Relaxed structures from a DFT study of Ru(EtCp)(dmpd) adsorbed on Ru(0001) precovered with 5.0 H per nm²

They can include metastable forms and reference structures, such as a clean host or a free molecule. Learned potentials proposed many of the starting structures, and made any amorphous part.

A slab (C14H28Ru101), relaxed in rev-vdW-DF2 with the first 50 atoms held:
143
Lattice="13.5531 0 0 -6.7765 11.7373 0 0 0 27.5" pbc="T T F"
Ru 0 1.565 6
Ru 2.711 1.565 6
Ru 5.421 1.565 6
Ru 8.132 1.565 6
Ru 10.842 1.565 6
Ru -1.355 3.912 6
Ru 1.355 3.912 6
Ru 4.066 3.912 6
Ru 6.777 3.912 6
Ru 9.487 3.912 6
Ru -2.711 6.26 6
Ru 0 6.26 6
Ru 2.711 6.26 6
Ru 5.421 6.26 6
Ru 8.132 6.26 6
Ru -4.066 8.607 6
Ru -1.355 8.607 6
Ru 1.355 8.607 6
Ru 4.066 8.607 6
Ru 6.776 8.607 6
Ru -5.421 10.955 6
Ru -2.711 10.955 6
Ru 0 10.955 6
Ru 2.711 10.955 6
Ru 5.421 10.955 6
Ru 1.355 0.782 8.138
Ru 4.066 0.782 8.138
Ru 6.777 0.782 8.138
Ru 9.487 0.782 8.138
Ru 12.198 0.782 8.138
Ru 0 3.13 8.138
Ru 2.711 3.13 8.138
Ru 5.421 3.13 8.138
Ru 8.132 3.13 8.138
Ru 10.843 3.13 8.138
Ru -1.355 5.477 8.138
Ru 1.355 5.477 8.138
Ru 4.066 5.477 8.138
Ru 6.777 5.477 8.138
Ru 9.487 5.477 8.138
Ru -2.711 7.825 8.138
Ru 0 7.825 8.138
Ru 2.711 7.825 8.138
Ru 5.421 7.825 8.138
Ru 8.132 7.825 8.138
Ru -4.066 10.172 8.138
Ru -1.355 10.172 8.138
Ru 1.355 10.172 8.138
Ru 4.066 10.172 8.138
Ru 6.777 10.172 8.138
Ru 0 1.561 10.275
Ru 2.71 1.564 10.253
Ru 5.422 1.56 10.269
Ru 8.131 1.561 10.258
Ru 10.838 1.57 10.268
Ru -1.35 3.908 10.269
Ru 1.359 3.912 10.278
Ru 4.071 3.905 10.276
Ru 6.768 3.917 10.276
Ru 9.489 3.92 10.263
Ru -2.71 6.258 10.268
Ru -0.004 6.262 10.271
Ru 2.711 6.256 10.268
Ru 5.427 6.263 10.277
Ru 8.139 6.256 10.252
Ru -4.07 8.611 10.271
Ru -1.353 8.603 10.267
Ru 1.356 8.613 10.265
Ru 4.07 8.607 10.282
Ru 6.78 8.605 10.263
Ru -5.417 10.952 10.281
Ru -2.708 10.956 10.271
Ru -0.004 10.959 10.266
Ru 2.712 10.952 10.279
Ru 5.423 10.96 10.267
Ru 6.756 0.771 12.339
Ru 12.213 0.778 12.339
Ru 0.022 3.135 12.33
Ru 8.12 3.134 12.347
Ru -1.336 5.478 12.344
Ru 9.471 5.519 12.318
Ru 1.336 10.16 12.344
Ru 4.083 10.162 12.347
Ru 1.371 0.805 12.354
Ru 4.048 0.794 12.35
Ru 9.498 0.764 12.355
Ru 2.69 3.105 12.355
Ru 5.434 3.112 12.354
Ru 10.86 3.154 12.355
Ru 1.333 5.47 12.351
Ru 4.072 5.475 12.403
Ru 6.805 5.483 12.351
Ru -2.718 7.826 12.351
Ru 0.012 7.826 12.352
Ru 2.7 7.83 12.371
Ru 5.438 7.84 12.358
Ru 8.133 7.8 12.351
Ru -4.042 10.164 12.355
Ru -1.351 10.159 12.352
Ru 6.758 10.156 12.378
H 5.417 0.001 13.428
H 13.545 0.006 13.426
H 2.694 4.68 13.421
H 5.449 4.684 13.426
H -1.355 7.038 13.429
H 4.067 7.037 13.427
H 2.678 9.404 13.432
H 8.131 9.358 13.418
C 9.333 2.502 14.243
H 8.301 3.006 14.274
H 8.719 0.343 14.747
C 9.507 1.098 14.697
C 10.547 3.233 14.667
H 10.612 4.319 14.745
H -0.052 2.41 15.012
C 10.79 1.034 15.379
C 11.422 2.312 15.361
H -0.71 4.775 15.406
H 11.228 0.122 15.783
C -0.755 2.64 15.845
H 7.929 5.415 15.806
H 6.777 3.339 16.09
C -0.562 4.096 16.262
Ru 9.447 2.385 16.481
H 0.461 4.259 16.628
H -0.482 1.948 16.659
C 8.312 5.411 16.839
H 9.305 5.883 16.846
C 7.41 3.03 16.931
H -1.269 4.384 17.055
C 8.336 4.01 17.4
H 7.629 6.04 17.434
H 6.922 2.326 17.601
C 9.052 1.177 18.211
H 9.57 0.214 18.277
C 9.42 3.647 18.268
H 7.991 1.104 18.443
H 10.136 4.443 18.497
C 9.835 2.316 18.602
H 11.659 1.202 18.886
H -1.684 2.971 19.026
C 11.19 2.133 19.236
H 11.079 2.05 20.33

A slab (C14H28Ru101), relaxed in rev-vdW-DF2 with the first 50 atoms held:
143
Lattice="13.5531 0 0 -6.7765 11.7373 0 0 0 27.5" pbc="T T F"
Ru 0 1.565 6
Ru 2.711 1.565 6
Ru 5.421 1.565 6
Ru 8.132 1.565 6
Ru 10.842 1.565 6
Ru -1.355 3.912 6
Ru 1.355 3.912 6
Ru 4.066 3.912 6
Ru 6.777 3.912 6
Ru 9.487 3.912 6
Ru -2.711 6.26 6
Ru 0 6.26 6
Ru 2.711 6.26 6
Ru 5.421 6.26 6
Ru 8.132 6.26 6
Ru -4.066 8.607 6
Ru -1.355 8.607 6
Ru 1.355 8.607 6
Ru 4.066 8.607 6
Ru 6.776 8.607 6
Ru -5.421 10.955 6
Ru -2.711 10.955 6
Ru 0 10.955 6
Ru 2.711 10.955 6
Ru 5.421 10.955 6
Ru 1.355 0.782 8.138
Ru 4.066 0.782 8.138
Ru 6.777 0.782 8.138
Ru 9.487 0.782 8.138
Ru 12.198 0.782 8.138
Ru 0 3.13 8.138
Ru 2.711 3.13 8.138
Ru 5.421 3.13 8.138
Ru 8.132 3.13 8.138
Ru 10.843 3.13 8.138
Ru -1.355 5.477 8.138
Ru 1.355 5.477 8.138
Ru 4.066 5.477 8.138
Ru 6.777 5.477 8.138
Ru 9.487 5.477 8.138
Ru -2.711 7.825 8.138
Ru 0 7.825 8.138
Ru 2.711 7.825 8.138
Ru 5.421 7.825 8.138
Ru 8.132 7.825 8.138
Ru -4.066 10.172 8.138
Ru -1.355 10.172 8.138
Ru 1.355 10.172 8.138
Ru 4.066 10.172 8.138
Ru 6.777 10.172 8.138
Ru 2.71 1.565 10.25
Ru -0.002 1.558 10.274
Ru 5.42 1.559 10.273
Ru 8.134 1.563 10.262
Ru 10.838 1.567 10.266
Ru -1.354 3.915 10.275
Ru 1.359 3.91 10.279
Ru 4.067 3.911 10.281
Ru 6.776 3.911 10.293
Ru 9.489 3.914 10.268
Ru -2.702 6.259 10.256
Ru -0.008 6.261 10.267
Ru 2.707 6.253 10.261
Ru 5.42 6.259 10.255
Ru 8.141 6.256 10.261
Ru -4.067 8.608 10.272
Ru -1.353 8.603 10.264
Ru 1.354 8.609 10.274
Ru 4.071 8.606 10.28
Ru 6.776 8.601 10.271
Ru -5.415 10.954 10.274
Ru -2.706 10.955 10.27
Ru -0.004 10.959 10.267
Ru 2.707 10.954 10.277
Ru 5.422 10.957 10.273
Ru 1.372 0.804 12.349
Ru 6.756 0.777 12.344
Ru 12.214 0.789 12.339
Ru 0.019 3.136 12.33
Ru -1.345 5.497 12.327
Ru 1.334 5.486 12.349
Ru 9.502 5.526 12.339
Ru -2.706 7.819 12.333
Ru -0.007 7.818 12.334
Ru 2.7 7.806 12.349
Ru 1.333 10.153 12.345
Ru 4.048 0.796 12.351
Ru 9.506 0.762 12.367
Ru 2.699 3.102 12.356
Ru 5.416 3.103 12.359
Ru 8.098 3.115 12.356
Ru 10.871 3.146 12.357
Ru 4.063 5.498 12.373
Ru 6.78 5.501 12.372
Ru 5.417 7.801 12.354
Ru 8.151 7.812 12.353
Ru -1.351 10.144 12.354
Ru 4.059 10.145 12.362
Ru -4.037 10.159 12.352
Ru 6.786 10.165 12.403
H 0.027 0.012 13.425
H 2.686 4.705 13.411
H 5.422 4.717 13.419
H 8.143 4.79 13.41
H -5.395 9.373 13.431
H 2.671 9.39 13.431
H 5.423 9.386 13.431
H -1.36 11.729 13.421
C 9.423 2.293 14.36
H 8.378 2.68 14.403
C 9.751 0.9 14.71
H 0.08 2.611 14.663
C 10.607 3.114 14.664
H 9.032 0.089 14.827
H 10.578 4.199 14.781
C 11.108 0.911 15.248
C 11.624 2.249 15.24
H -0.79 4.837 15.416
H 11.657 0.023 15.557
C -0.543 2.679 15.595
C -0.426 4.096 16.146
H -0.093 1.937 16.276
H 0.626 4.34 16.35
H 8.655 5.377 16.54
Ru 9.84 2.111 16.572
H 7.294 3.432 16.628
H -1.002 4.212 17.076
C 7.955 2.917 17.334
H 10.2 5.496 17.427
C 9.156 5.158 17.494
C 9.046 3.691 17.833
H 7.443 2.177 17.944
H 3.064 11.426 18.007
C 9.457 0.705 18.149
H 8.652 5.757 18.27
H 12.105 0.322 18.479
H 8.425 0.728 18.496
C 10.153 3.074 18.507
C 10.424 1.668 18.593
H -0.992 2.014 18.823
H 10.984 3.737 18.765
C 11.807 1.237 19.011
H 11.818 1.005 20.089

A slab (C14H28Ru101), relaxed in rev-vdW-DF2 with the first 50 atoms held:
143
Lattice="13.5531 0 0 -6.7765 11.7373 0 0 0 27.5" pbc="T T F"
Ru 0 1.565 6
Ru 2.711 1.565 6
Ru 5.421 1.565 6
Ru 8.132 1.565 6
Ru 10.842 1.565 6
Ru -1.355 3.912 6
Ru 1.355 3.912 6
Ru 4.066 3.912 6
Ru 6.777 3.912 6
Ru 9.487 3.912 6
Ru -2.711 6.26 6
Ru 0 6.26 6
Ru 2.711 6.26 6
Ru 5.421 6.26 6
Ru 8.132 6.26 6
Ru -4.066 8.607 6
Ru -1.355 8.607 6
Ru 1.355 8.607 6
Ru 4.066 8.607 6
Ru 6.776 8.607 6
Ru -5.421 10.955 6
Ru -2.711 10.955 6
Ru 0 10.955 6
Ru 2.711 10.955 6
Ru 5.421 10.955 6
Ru 1.355 0.782 8.138
Ru 4.066 0.782 8.138
Ru 6.777 0.782 8.138
Ru 9.487 0.782 8.138
Ru 12.198 0.782 8.138
Ru 0 3.13 8.138
Ru 2.711 3.13 8.138
Ru 5.421 3.13 8.138
Ru 8.132 3.13 8.138
Ru 10.843 3.13 8.138
Ru -1.355 5.477 8.138
Ru 1.355 5.477 8.138
Ru 4.066 5.477 8.138
Ru 6.777 5.477 8.138
Ru 9.487 5.477 8.138
Ru -2.711 7.825 8.138
Ru 0 7.825 8.138
Ru 2.711 7.825 8.138
Ru 5.421 7.825 8.138
Ru 8.132 7.825 8.138
Ru -4.066 10.172 8.138
Ru -1.355 10.172 8.138
Ru 1.355 10.172 8.138
Ru 4.066 10.172 8.138
Ru 6.777 10.172 8.138
Ru 0.004 1.563 10.259
Ru 2.704 1.565 10.262
Ru 5.425 1.561 10.269
Ru 8.133 1.566 10.251
Ru 10.84 1.561 10.279
Ru -1.354 3.916 10.281
Ru 1.364 3.914 10.263
Ru 4.068 3.912 10.268
Ru 6.778 3.912 10.283
Ru 9.484 3.914 10.278
Ru -2.708 6.261 10.259
Ru 0.005 6.255 10.264
Ru 2.704 6.269 10.272
Ru 5.42 6.262 10.268
Ru 8.131 6.256 10.262
Ru -4.067 8.604 10.275
Ru -1.355 8.602 10.268
Ru 1.36 8.605 10.281
Ru 4.062 8.598 10.272
Ru 6.777 8.607 10.272
Ru 5.418 10.95 10.265
Ru -5.424 10.957 10.263
Ru -2.7 10.953 10.269
Ru 0.004 10.955 10.274
Ru 2.716 10.96 10.274
Ru 6.781 0.812 12.343
Ru 9.464 0.806 12.349
Ru 0.013 3.133 12.342
Ru 1.361 5.431 12.318
Ru -1.349 5.484 12.34
Ru 4.058 5.477 12.345
Ru -2.733 7.835 12.325
Ru 5.428 7.83 12.333
Ru -4.057 10.157 12.346
Ru -1.393 10.176 12.337
Ru 4.095 10.163 12.335
Ru 6.782 10.175 12.348
Ru 1.354 0.775 12.356
Ru 4.06 0.783 12.374
Ru 12.225 0.771 12.371
Ru 2.711 3.133 12.353
Ru 5.424 3.123 12.354
Ru 8.136 3.093 12.358
Ru 10.845 3.127 12.379
Ru 6.768 5.498 12.376
Ru 9.496 5.5 12.377
Ru -0.013 7.803 12.358
Ru 2.74 7.814 12.355
Ru 8.13 7.821 12.354
Ru 1.379 10.179 12.358
H 10.845 0.009 13.395
H 2.707 1.571 13.441
H -1.318 2.331 13.428
H -2.705 4.729 13.431
H 5.392 4.71 13.432
H 8.137 4.721 13.408
H -5.421 9.394 13.435
H -1.357 11.735 13.434
H -0.258 8.56 14.19
H 0.669 9.984 14.212
H 1.433 5.021 14.755
C -0.065 7.69 14.874
H 4.59 9.901 15.002
C 1.478 10.174 14.965
H -0.956 7.092 15.074
C 1.196 7.111 15.239
H 1.609 11.235 15.189
C 2.417 7.864 15.307
C 2.551 9.295 15.322
C 1.242 5.664 15.645
H 3.286 7.309 15.673
C 3.852 9.859 15.827
H 0.277 5.34 16.061
H 3.721 10.887 16.195
H -1.804 11.03 16.178
H -2.604 9.464 16.259
H 2.045 5.463 16.367
Ru 0.793 8.823 16.527
H 4.28 9.235 16.625
C -2.125 10.241 16.879
H -3.989 11.269 17.337
C -0.916 9.665 17.555
H -1.433 7.489 17.844
H 0.447 11.44 17.775
C -3.142 10.817 17.874
C -0.724 8.301 18.001
C 0.261 10.385 17.972
H -3.534 10.035 18.541
H -2.683 11.596 18.501
C 1.152 9.49 18.639
C 0.541 8.198 18.658
H 2.126 9.745 19.048
H 0.966 7.296 19.094

A slab (C14H28Ru101), relaxed in rev-vdW-DF2 with the first 50 atoms held:
143
Lattice="13.5531 0 0 -6.7765 11.7373 0 0 0 27.5" pbc="T T F"
Ru 0 1.565 6
Ru 2.711 1.565 6
Ru 5.421 1.565 6
Ru 8.132 1.565 6
Ru 10.842 1.565 6
Ru -1.355 3.912 6
Ru 1.355 3.912 6
Ru 4.066 3.912 6
Ru 6.777 3.912 6
Ru 9.487 3.912 6
Ru -2.711 6.26 6
Ru 0 6.26 6
Ru 2.711 6.26 6
Ru 5.421 6.26 6
Ru 8.132 6.26 6
Ru -4.066 8.607 6
Ru -1.355 8.607 6
Ru 1.355 8.607 6
Ru 4.066 8.607 6
Ru 6.776 8.607 6
Ru -5.421 10.955 6
Ru -2.711 10.955 6
Ru 0 10.955 6
Ru 2.711 10.955 6
Ru 5.421 10.955 6
Ru 1.355 0.782 8.138
Ru 4.066 0.782 8.138
Ru 6.777 0.782 8.138
Ru 9.487 0.782 8.138
Ru 12.198 0.782 8.138
Ru 0 3.13 8.138
Ru 2.711 3.13 8.138
Ru 5.421 3.13 8.138
Ru 8.132 3.13 8.138
Ru 10.843 3.13 8.138
Ru -1.355 5.477 8.138
Ru 1.355 5.477 8.138
Ru 4.066 5.477 8.138
Ru 6.777 5.477 8.138
Ru 9.487 5.477 8.138
Ru -2.711 7.825 8.138
Ru 0 7.825 8.138
Ru 2.711 7.825 8.138
Ru 5.421 7.825 8.138
Ru 8.132 7.825 8.138
Ru -4.066 10.172 8.138
Ru -1.355 10.172 8.138
Ru 1.355 10.172 8.138
Ru 4.066 10.172 8.138
Ru 6.777 10.172 8.138
Ru 0.004 1.567 10.262
Ru 2.708 1.567 10.265
Ru 5.424 1.565 10.273
Ru 8.131 1.568 10.255
Ru 10.84 1.561 10.276
Ru -1.353 3.914 10.28
Ru 1.358 3.914 10.26
Ru 4.067 3.913 10.278
Ru 6.778 3.911 10.268
Ru 9.484 3.914 10.275
Ru -2.711 6.26 10.264
Ru 0.005 6.255 10.267
Ru 2.706 6.267 10.278
Ru 5.42 6.26 10.277
Ru 8.127 6.262 10.261
Ru -4.06 8.608 10.262
Ru -1.353 8.601 10.265
Ru 1.36 8.604 10.281
Ru 4.058 8.602 10.269
Ru 6.776 8.608 10.268
Ru 5.422 10.95 10.272
Ru -5.423 10.958 10.259
Ru -2.705 10.952 10.268
Ru 0.002 10.955 10.277
Ru 2.717 10.96 10.273
Ru 1.359 0.758 12.329
Ru 6.802 0.802 12.348
Ru 9.46 0.804 12.348
Ru 0.024 3.123 12.347
Ru 2.691 3.123 12.348
Ru 8.133 3.111 12.334
Ru 1.36 5.433 12.321
Ru -1.356 5.487 12.339
Ru 9.483 5.468 12.347
Ru -2.727 7.83 12.346
Ru 5.424 7.846 12.348
Ru -1.377 10.185 12.334
Ru 4.096 10.17 12.335
Ru 6.785 10.186 12.33
Ru 4.047 0.772 12.369
Ru 12.224 0.774 12.376
Ru 5.434 3.136 12.379
Ru 10.83 3.136 12.377
Ru 4.049 5.487 12.352
Ru 6.792 5.474 12.373
Ru -0.017 7.803 12.355
Ru 2.737 7.812 12.358
Ru 8.132 7.83 12.371
Ru -4.08 10.188 12.354
Ru 1.377 10.18 12.361
H 10.843 0.019 13.397
H -1.322 2.333 13.422
H 4.037 2.335 13.422
H 5.439 4.688 13.432
H 10.824 4.712 13.438
H 6.797 7.058 13.44
H -4.063 8.62 13.444
H -1.353 11.71 13.427
H -0.276 8.553 14.211
H 0.655 9.979 14.226
H 1.464 5.008 14.719
C -0.069 7.683 14.886
H 4.62 9.829 14.943
C 1.492 10.163 14.947
H -0.96 7.089 15.106
C 1.196 7.095 15.211
C 2.426 7.843 15.249
H 1.629 11.219 15.187
C 2.566 9.276 15.274
C 1.253 5.647 15.609
H 3.301 7.282 15.594
C 3.878 9.826 15.767
H 0.288 5.309 16.011
H 3.768 10.865 16.107
H 2.051 5.449 16.339
Ru 0.866 8.79 16.532
H 4.292 9.213 16.581
H -1.374 11.459 16.588
H 6.926 0.472 17.064
C -0.68 11.586 17.434
H -1.905 8.9 17.496
C -0.152 10.246 17.85
C -0.884 9.019 17.855
H 5.005 1.543 18.262
C -0.04 7.975 18.362
C 1.163 9.954 18.364
H -0.321 6.932 18.489
H 1.962 10.682 18.492
C 5.385 0.566 18.591
C 1.232 8.556 18.683
H -2.243 11.71 18.955
H 2.084 8.037 19.116
H 6.068 0.73 19.437

A slab (C14H28Ru101), relaxed in rev-vdW-DF2 with the first 50 atoms held:
143
Lattice="13.5531 0 0 -6.7765 11.7373 0 0 0 27.5" pbc="T T F"
Ru 0 1.565 6
Ru 2.711 1.565 6
Ru 5.421 1.565 6
Ru 8.132 1.565 6
Ru 10.842 1.565 6
Ru -1.355 3.912 6
Ru 1.355 3.912 6
Ru 4.066 3.912 6
Ru 6.777 3.912 6
Ru 9.487 3.912 6
Ru -2.711 6.26 6
Ru 0 6.26 6
Ru 2.711 6.26 6
Ru 5.421 6.26 6
Ru 8.132 6.26 6
Ru -4.066 8.607 6
Ru -1.355 8.607 6
Ru 1.355 8.607 6
Ru 4.066 8.607 6
Ru 6.776 8.607 6
Ru -5.421 10.955 6
Ru -2.711 10.955 6
Ru 0 10.955 6
Ru 2.711 10.955 6
Ru 5.421 10.955 6
Ru 1.355 0.782 8.138
Ru 4.066 0.782 8.138
Ru 6.777 0.782 8.138
Ru 9.487 0.782 8.138
Ru 12.198 0.782 8.138
Ru 0 3.13 8.138
Ru 2.711 3.13 8.138
Ru 5.421 3.13 8.138
Ru 8.132 3.13 8.138
Ru 10.843 3.13 8.138
Ru -1.355 5.477 8.138
Ru 1.355 5.477 8.138
Ru 4.066 5.477 8.138
Ru 6.777 5.477 8.138
Ru 9.487 5.477 8.138
Ru -2.711 7.825 8.138
Ru 0 7.825 8.138
Ru 2.711 7.825 8.138
Ru 5.421 7.825 8.138
Ru 8.132 7.825 8.138
Ru -4.066 10.172 8.138
Ru -1.355 10.172 8.138
Ru 1.355 10.172 8.138
Ru 4.066 10.172 8.138
Ru 6.777 10.172 8.138
Ru 0 6.259 10.248
Ru 0 1.564 10.272
Ru 2.712 1.559 10.264
Ru 5.419 1.566 10.275
Ru 8.137 1.566 10.285
Ru 10.846 1.557 10.263
Ru -1.353 3.913 10.275
Ru 1.359 3.915 10.27
Ru 4.063 3.916 10.265
Ru 6.775 3.917 10.27
Ru 9.49 3.919 10.273
Ru -2.712 6.256 10.289
Ru 2.71 6.252 10.272
Ru 5.426 6.258 10.275
Ru 8.129 6.256 10.271
Ru -4.068 8.605 10.273
Ru -1.355 8.607 10.277
Ru 1.356 8.608 10.274
Ru 4.068 8.607 10.279
Ru 6.783 8.606 10.282
Ru -0.003 10.947 10.259
Ru -5.416 10.956 10.265
Ru -2.71 10.959 10.254
Ru 2.708 10.959 10.259
Ru 5.424 10.95 10.254
Ru 1.362 0.792 12.333
Ru 4.055 0.78 12.332
Ru 6.779 0.769 12.35
Ru 9.492 0.782 12.335
Ru 12.203 0.775 12.349
Ru 5.397 3.098 12.338
Ru 8.152 3.081 12.339
Ru 1.337 5.489 12.35
Ru 4.052 5.489 12.345
Ru -2.689 7.842 12.332
Ru 5.402 7.814 12.346
Ru -4.043 10.178 12.349
Ru -1.377 10.176 12.349
Ru 0.03 3.119 12.353
Ru 2.717 3.103 12.354
Ru 10.858 3.097 12.368
Ru -1.325 5.496 12.351
Ru 6.752 5.483 12.373
Ru 9.488 5.521 12.396
Ru -0.014 7.801 12.353
Ru 2.713 7.801 12.354
Ru 8.15 7.834 12.352
Ru 1.358 10.19 12.372
Ru 4.061 10.188 12.367
Ru 6.788 10.202 12.372
H 6.737 2.303 13.425
H 12.205 2.315 13.434
H -2.63 4.646 13.369
H 2.704 4.687 13.417
H -5.404 9.433 13.427
H -0.02 9.406 13.408
H 2.711 9.41 13.424
H 5.424 9.483 13.406
H 8.515 3.731 14.469
C 8.195 4.782 14.556
H 5.959 4.546 14.791
C 6.815 5.221 14.76
H 5.368 7.935 14.807
H 10.16 5.849 15.024
C 9.076 5.875 14.959
H 4.091 5.881 15.399
C 6.851 6.535 15.369
C 8.223 6.937 15.455
C 5.658 7.362 15.718
H 8.575 7.907 15.803
C 4.44 6.571 16.184
H 3.604 7.25 16.407
H 6.382 2.096 16.482
H 5.951 8.128 16.455
H 8.719 2.398 16.73
Ru 7.988 5.17 16.737
H 4.665 5.981 17.085
H 5.196 3.132 17.322
C 6.141 2.582 17.438
C 8.61 3.205 17.463
C 7.274 3.472 17.89
H 9.462 3.3 18.132
H 5.979 1.78 18.178
C 9.173 5.765 18.42
H -3.879 6.737 18.354
C 6.939 4.676 18.597
H 5.874 4.832 18.795
H 9.828 4.974 18.787
C 7.785 5.816 18.785
H 7.65 7.968 18.759
H 6.078 7.153 18.996
C 7.151 7.109 19.231
H 7.266 7.228 20.321

A slab (H8Ru100), relaxed in rev-vdW-DF2 with the first 50 atoms held:
108
Lattice="13.5531 0 0 -6.7765 11.7373 0 0 0 27.5" pbc="T T F"
Ru 0 1.565 6
Ru 2.711 1.565 6
Ru 5.421 1.565 6
Ru 8.132 1.565 6
Ru 10.842 1.565 6
Ru -1.355 3.912 6
Ru 1.355 3.912 6
Ru 4.066 3.912 6
Ru 6.777 3.912 6
Ru 9.487 3.912 6
Ru -2.711 6.26 6
Ru 0 6.26 6
Ru 2.711 6.26 6
Ru 5.421 6.26 6
Ru 8.132 6.26 6
Ru -4.066 8.607 6
Ru -1.355 8.607 6
Ru 1.355 8.607 6
Ru 4.066 8.607 6
Ru 6.776 8.607 6
Ru -5.421 10.955 6
Ru -2.711 10.955 6
Ru 0 10.955 6
Ru 2.711 10.955 6
Ru 5.421 10.955 6
Ru 1.355 0.782 8.138
Ru 4.066 0.782 8.138
Ru 6.777 0.782 8.138
Ru 9.487 0.782 8.138
Ru 12.198 0.782 8.138
Ru 0 3.13 8.138
Ru 2.711 3.13 8.138
Ru 5.421 3.13 8.138
Ru 8.132 3.13 8.138
Ru 10.843 3.13 8.138
Ru -1.355 5.477 8.138
Ru 1.355 5.477 8.138
Ru 4.066 5.477 8.138
Ru 6.777 5.477 8.138
Ru 9.487 5.477 8.138
Ru -2.711 7.825 8.138
Ru 0 7.825 8.138
Ru 2.711 7.825 8.138
Ru 5.421 7.825 8.138
Ru 8.132 7.825 8.138
Ru -4.066 10.172 8.138
Ru -1.355 10.172 8.138
Ru 1.355 10.172 8.138
Ru 4.066 10.172 8.138
Ru 6.777 10.172 8.138
Ru 0 1.563 10.277
Ru 2.71 1.565 10.25
Ru 5.421 1.56 10.27
Ru 8.138 1.565 10.262
Ru 10.837 1.569 10.265
Ru -1.357 3.907 10.261
Ru 1.358 3.915 10.275
Ru 4.069 3.908 10.274
Ru 6.776 3.912 10.276
Ru 9.49 3.913 10.272
Ru -2.711 6.259 10.277
Ru -0.002 6.263 10.268
Ru 2.709 6.258 10.269
Ru 5.425 6.263 10.275
Ru 8.138 6.255 10.253
Ru -4.071 8.609 10.271
Ru -1.352 8.602 10.268
Ru 1.356 8.611 10.262
Ru 4.068 8.605 10.278
Ru 6.78 8.605 10.262
Ru -5.42 10.954 10.283
Ru -2.706 10.958 10.27
Ru -0.005 10.959 10.269
Ru 2.71 10.956 10.274
Ru 5.423 10.96 10.266
Ru 4.047 0.791 12.347
Ru 9.491 0.788 12.332
Ru -0.004 3.135 12.333
Ru 8.143 3.124 12.332
Ru 10.841 3.133 12.332
Ru -1.352 5.458 12.35
Ru 9.482 5.47 12.334
Ru 0.012 7.824 12.35
Ru 8.133 7.803 12.347
Ru 1.348 10.18 12.346
Ru 1.369 0.807 12.354
Ru 6.796 0.792 12.351
Ru 12.179 0.799 12.35
Ru 2.69 3.109 12.351
Ru 5.444 3.112 12.354
Ru 1.333 5.471 12.351
Ru 4.073 5.474 12.402
Ru 6.808 5.475 12.351
Ru -2.715 7.829 12.35
Ru 2.7 7.833 12.371
Ru 5.438 7.84 12.355
Ru -4.044 10.163 12.354
Ru -1.353 10.164 12.351
Ru 4.072 10.187 12.351
Ru 6.759 10.159 12.375
H 5.421 0.006 13.411
H 13.533 0.011 13.407
H 2.697 4.679 13.419
H 5.45 4.682 13.421
H -1.358 7.037 13.418
H 4.066 7.04 13.422
H 2.684 9.408 13.426
H 8.136 9.361 13.416
